Relaxed surfaces of Mn3Ga2O8 (C2/m)

Miller indices refer to the conventional cell with roughly a = 12.5 Å, b = 2.9 Å, c = 9.6 Å, beta = 125.2°. A slab's termination, or an adsorbate's site, needn't be the most stable one. Unless it was free, the lattice is the bulk crystal's, which may come from another functional.

A (20-1) slab (8 Ga, 12 Mn and 32 O atoms), relaxed in r2SCAN:
52
Lattice="5.8865 0 0 1.4636 7.6424 0 0 0 27.4545" pbc="T T F"
O 2.929 3.129 7.124
O 5.872 3.129 7.124
Ga 1.457 3.082 8.06
Ga 4.401 3.082 8.059
O 1.46 1.654 9.346
O 4.403 1.654 9.346
O 1.454 4.613 9.283
O 4.398 4.613 9.283
Mn 2.921 5.846 9.472
Mn 5.864 5.846 9.472
O 1.453 7.039 9.57
O 4.397 7.039 9.57
Mn 2.93 1.104 10.402
Mn 5.874 1.104 10.402
O 2.931 2.779 11.269
O 5.874 2.779 11.269
O 1.458 0.535 11.508
O 4.402 0.535 11.508
Mn 1.46 3.926 11.57
Mn 4.403 3.926 11.57
O 2.923 5.248 11.64
O 5.866 5.248 11.64
Ga 2.921 6.795 12.737
Ga 5.864 6.795 12.737
O 1.446 3.652 13.683
O 4.389 3.652 13.683
O 1.45 6.803 13.771
O 4.393 6.803 13.771
Ga 2.917 3.66 14.718
Ga 5.861 3.66 14.718
O 2.916 5.207 15.814
O 5.859 5.207 15.814
O 2.917 2.277 15.947
O 5.86 2.277 15.947
Mn 1.435 6.529 15.884
Mn 4.378 6.529 15.884
O 1.444 0.034 16.186
O 4.387 0.034 16.186
Mn 1.444 1.708 17.053
Mn 4.388 1.708 17.053
O 1.442 3.416 17.885
O 4.385 3.416 17.885
Mn 2.918 4.609 17.982
Mn 5.861 4.609 17.982
O 2.915 1.159 18.109
O 5.858 1.158 18.109
O 1.441 5.843 18.172
O 4.384 5.843 18.172
Ga 1.438 7.373 19.395
Ga 4.381 7.373 19.395
O 2.91 7.326 20.331
O 5.853 7.326 20.331

A (201) slab (20 Ga, 30 Mn and 80 O atoms), relaxed in r2SCAN:
130
Lattice="5.8865 0 0 -1.4637 14.6027 0 0 0 31.0527" pbc="T T F"
O -0.01 0.364 7.553
O 2.933 0.364 7.553
O 1.459 2.491 8.404
O 4.402 2.491 8.404
O 1.46 8.087 8.484
O 4.403 8.087 8.484
O 1.46 10.596 8.455
O 4.403 10.596 8.455
Mn 1.46 0.584 8.571
Mn 4.404 0.584 8.571
Mn -0.014 9.344 8.574
Mn 2.929 9.344 8.574
O -0.006 13.214 9.046
O 2.938 13.214 9.046
O -0.009 5.502 9.312
O 2.934 5.502 9.312
Ga 1.466 12.223 9.361
Ga 4.409 12.223 9.361
Mn -0.013 3.059 9.5
Mn 2.93 3.059 9.5
Ga 1.463 6.507 9.459
Ga 4.406 6.507 9.458
O -0.012 0.868 9.915
O 2.931 0.868 9.915
O -0.003 9.316 10.565
O 2.94 9.316 10.565
O 1.467 3.294 10.711
O 4.41 3.294 10.711
O 1.464 11.806 11.232
O 4.407 11.806 11.232
O 1.462 7.002 11.449
O 4.406 7.002 11.448
Ga -0.01 0.575 11.734
Ga 2.934 0.575 11.734
Mn 1.474 9.516 11.706
Mn 4.418 9.516 11.706
O -0.002 14.251 12.205
O 2.942 14.251 12.205
O -0.011 4.59 12.41
O 2.932 4.59 12.41
Ga -0.009 6.402 12.377
Ga 2.934 6.402 12.377
Mn 1.46 3.411 12.542
Mn 4.404 3.411 12.542
Mn -0.016 12.218 12.469
Mn 2.927 12.218 12.469
O -0.01 2.198 12.675
O 2.934 2.198 12.675
O 0.006 9.713 12.959
O 2.949 9.713 12.959
O 1.461 12.195 13.666
O 4.405 12.195 13.666
O -0.013 6.783 14.159
O 2.93 6.783 14.159
O 1.464 3.772 14.453
O 4.407 3.772 14.453
Ga -0.004 9.581 14.817
Ga 2.939 9.581 14.817
Mn 1.454 6.734 15.427
Mn 4.397 6.734 15.427
O 1.468 8.768 15.43
O 4.411 8.768 15.43
O -0.009 13.609 15.406
O 2.934 13.609 15.406
Mn 1.463 12.418 15.526
Mn 4.407 12.418 15.526
O -0.02 1.465 15.623
O 2.923 1.465 15.623
Mn -0.006 3.498 15.626
Mn 2.937 3.498 15.626
O -0.007 11.227 15.647
O 2.936 11.227 15.647
Ga 1.451 0.652 16.235
Ga 4.395 0.652 16.235
O -0.017 6.461 16.599
O 2.926 6.461 16.599
O 1.461 3.45 16.894
O 4.404 3.45 16.894
O 1.466 12.64 17.387
O 4.409 12.64 17.387
O 1.441 0.52 18.094
O 4.385 0.52 18.094
O 1.457 8.034 18.378
O 4.4 8.034 18.378
Mn -0.013 6.822 18.511
Mn 2.93 6.822 18.511
O 1.459 5.643 18.643
O 4.402 5.643 18.643
Mn 0 12.617 18.584
Mn 2.943 12.617 18.584
Ga 1.457 3.83 18.676
Ga 4.4 3.83 18.676
O -0.015 10.584 18.848
O 2.929 10.584 18.848
Mn -0.027 0.716 19.347
Mn 2.916 0.717 19.347
Ga 1.457 9.658 19.318
Ga 4.4 9.658 19.318
O -0.015 3.231 19.604
O 2.928 3.231 19.604
O 1.463 13.03 19.821
O 4.407 13.03 19.821
O -0.019 6.939 20.341
O 2.924 6.939 20.341
O 1.451 0.916 20.488
O 4.394 0.917 20.488
O 1.46 9.365 21.138
O 4.403 9.365 21.138
Ga -0.015 3.726 21.595
Ga 2.928 3.726 21.594
Mn 1.46 7.174 21.553
Mn 4.404 7.174 21.553
O 1.456 4.73 21.741
O 4.399 4.73 21.741
Ga 1.461 12.612 21.691
Ga 4.404 12.612 21.691
O -0.011 11.622 22.007
O 2.933 11.622 22.007
Mn 1.462 0.888 22.479
Mn 4.405 0.888 22.479
Mn -0.013 9.648 22.482
Mn 2.93 9.648 22.482
O -0.012 2.146 22.569
O 2.931 2.146 22.568
O -0.012 7.742 22.649
O 2.932 7.742 22.649
O 1.467 14.239 22.598
O 4.411 14.239 22.598
O 1.458 9.869 23.5
O 4.401 9.869 23.5

A (001) slab (8 Ga, 12 Mn and 32 O atoms), relaxed in r2SCAN with the first 20 atoms held:
52
Lattice="5.8865 0 0 -1.4796 6.558 0 0 0 28.4714" pbc="T T F"
O -0.003 0.906 11.474
O 2.941 0.906 11.474
O -0.008 5.492 12.511
O 2.935 5.492 12.511
Mn 0 0 13.114
Mn 2.943 0 13.114
O 1.472 1.066 13.717
O 4.415 1.066 13.717
O 1.466 5.652 14.754
O 4.41 5.652 14.754
Ga 1.473 2.109 15.259
Ga 4.417 2.109 15.259
O 0.002 3.142 15.326
O 2.945 3.142 15.326
Mn -0.01 5.199 15.862
Mn 2.934 5.199 15.862
O 1.475 0.905 16.702
O 4.419 0.905 16.702
O 1.468 4.997 17.14
O 4.411 4.997 17.14
O 2.166 3.081 6.923
O 5.11 3.081 6.923
O 1.217 0.298 7.217
O 4.16 0.298 7.217
Ga 0.699 2.187 7.346
Ga 3.643 2.187 7.347
Mn 1.264 6.157 8.239
Mn 4.207 6.157 8.239
O 0.044 1.631 9.159
O 2.987 1.631 9.159
O -0.176 5.566 9.362
O 2.768 5.566 9.362
Mn 1.485 1.463 10.417
Mn 4.428 1.463 10.417
O 1.405 3.48 10.906
O 4.349 3.48 10.906
Ga -0.068 4.513 10.914
Ga 2.875 4.513 10.914
Mn 0.008 0.727 17.969
Mn 2.951 0.727 17.969
O -0.002 2.752 18.454
O 2.941 2.752 18.454
Ga 1.47 3.784 18.597
Ga 4.413 3.784 18.597
O 1.472 0.328 19.111
O 4.415 0.328 19.111
O 1.469 4.799 20.126
O 4.413 4.799 20.126
Mn -0.013 5.983 20.667
Mn 2.93 5.983 20.667
O 0.006 0.177 21.427
O 2.948 0.177 21.427

A (100) slab (8 Ga, 12 Mn and 32 O atoms, net moment 2 μB), relaxed in r2SCAN:
52
Lattice="5.8865 0 0 2.9432 9.6341 0 0 0 26.3869" pbc="T T F"
O 2.876 0.252 7.249
O 5.934 0.252 7.249
Mn 4.406 0.919 8.137
Mn 1.462 0.725 8.157
O 2.918 1.812 9.042
O 5.891 1.813 9.042
O 4.41 8.986 9.501
O 7.356 8.982 9.56
O 2.965 6.428 10.111
O 5.89 6.428 10.113
Ga 2.931 8.257 10.266
Ga 5.891 8.259 10.262
Mn 4.424 5.327 10.703
Mn 7.368 5.333 10.699
Ga 2.927 2.274 10.795
Ga 5.872 2.275 10.794
O 2.946 4.124 10.938
O 5.899 4.124 10.939
O 1.455 1.584 11.638
O 4.4 1.6 11.648
O 2.93 8.724 12.131
O 5.849 8.729 12.126
O 4.461 6.317 12.503
O 7.407 6.326 12.497
Mn 1.433 0.168 12.984
Mn 4.374 0.17 12.978
Mn 2.96 7.045 13.408
Mn 5.901 7.047 13.403
O 2.873 0.897 13.884
O 5.814 0.888 13.89
O 4.428 8.12 14.26
O 7.347 8.124 14.256
O 2.934 5.614 14.739
O 5.879 5.631 14.749
O 1.435 3.09 15.448
O 4.388 3.091 15.449
Ga 4.407 4.94 15.592
Ga 7.348 4.939 15.593
Mn 2.91 1.888 15.684
Mn 5.853 1.882 15.688
Ga 4.386 8.59 16.125
Ga 7.347 8.591 16.12
O 1.444 0.786 16.274
O 4.369 0.787 16.276
O 2.921 7.867 16.827
O 5.867 7.863 16.886
O 4.416 5.402 17.345
O 7.33 5.402 17.345
Mn 2.928 6.296 18.25
Mn 5.872 6.49 18.23
O 4.458 6.963 19.138
O 7.286 6.963 19.138
